Relaxed structures: Fm-3m Cu(111) on P-3m1 CaMg2As2(0001)

3 cells of Cu(111) on 1 of CaMg2As2(0001), with [11-2] along [11-20]; the film is strained by −0.8% and −0.8% in the plane and +0.5% along its normal. The learned potential PET-MAD placed the film on the substrate, for up to three pairs of terminations. DFT then relaxed up to 6 Å on each side of the interface, with the rest of the substrate held and the rest of the film rigid, and the same atoms of each slab alone.

The interface (6 As, 3 Ca, 18 Cu and 6 Mg atoms), relaxed in r2SCAN+rVV10:
33
Lattice="4.3354 0 0 -2.1677 3.7546 0 0 0 44.8" pbc="T T F"
Mg 2.165 1.256 6.631
As -0.002 2.506 7.25
Ca 0.004 0.004 9.084
As 2.168 1.251 10.832
Mg 0 2.503 11.65
Mg 2.168 1.252 13.552
As 0 2.503 14.371
Ca 0 0 16.151
As 2.168 1.252 17.931
Mg 0 2.503 18.749
Mg 2.168 1.252 20.651
As 0 2.502 21.464
Ca 2.165 3.751 23.22
As 2.161 1.246 24.984
Mg -0.02 2.505 25.734
Cu 2.493 1.018 27.612
Cu -1.829 3.509 27.941
Cu 0.342 2.254 28.144
Cu -0.404 0.987 30.007
Cu 1.828 2.257 30.016
Cu -0.38 3.561 30.005
Cu 1.063 1.022 32.063
Cu -1.089 2.268 32.061
Cu 1.07 3.515 32.065
Cu 2.519 1.023 34.123
Cu 0.352 2.274 34.123
Cu -1.816 3.526 34.123
Cu -0.374 1.016 36.166
Cu 1.794 2.268 36.166
Cu -0.374 3.519 36.166
Cu 1.072 1.016 38.206
Cu -1.096 2.268 38.206
Cu 1.072 3.52 38.206

The slab of P-3m1 CaMg2As2(0001) alone (6 As, 3 Ca and 6 Mg atoms), relaxed in r2SCAN+rVV10:
15
Lattice="4.3354 0 0 -2.1677 3.7546 0 0 0 33.6" pbc="T T F"
Mg 2.165 1.256 7.281
As -0.002 2.506 7.9
Ca 0.004 0.004 9.734
As 2.168 1.251 11.482
Mg 0 2.503 12.301
Mg 2.168 1.252 14.203
As 0 2.503 15.021
Ca 0 0 16.801
As 2.168 1.252 18.581
Mg 0 2.503 19.4
Mg 2.168 1.252 21.302
As -0.001 2.502 22.12
Ca 0 0 23.865
As 2.164 1.248 25.701
Mg -0.005 2.5 26.319

The strained slab of Fm-3m Cu(111) alone (18 Cu atoms), relaxed in r2SCAN+rVV10:
18
Lattice="4.3354 0 0 -2.1677 3.7546 0 0 0 24" pbc="T T F"
Cu 2.5 0.992 6.869
Cu 0.333 2.244 6.869
Cu -1.835 3.495 6.869
Cu -0.384 1.002 8.911
Cu 1.784 2.254 8.911
Cu -0.384 3.505 8.911
Cu 1.063 1.004 10.964
Cu -1.105 2.256 10.964
Cu 1.063 3.507 10.964
Cu 2.514 1.012 13.021
Cu 0.346 2.263 13.021
Cu -1.822 3.515 13.021
Cu -0.38 1.005 15.063
Cu 1.788 2.257 15.063
Cu -0.38 3.508 15.063
Cu 1.066 1.006 17.104
Cu -1.102 2.257 17.104
Cu 1.066 3.509 17.104
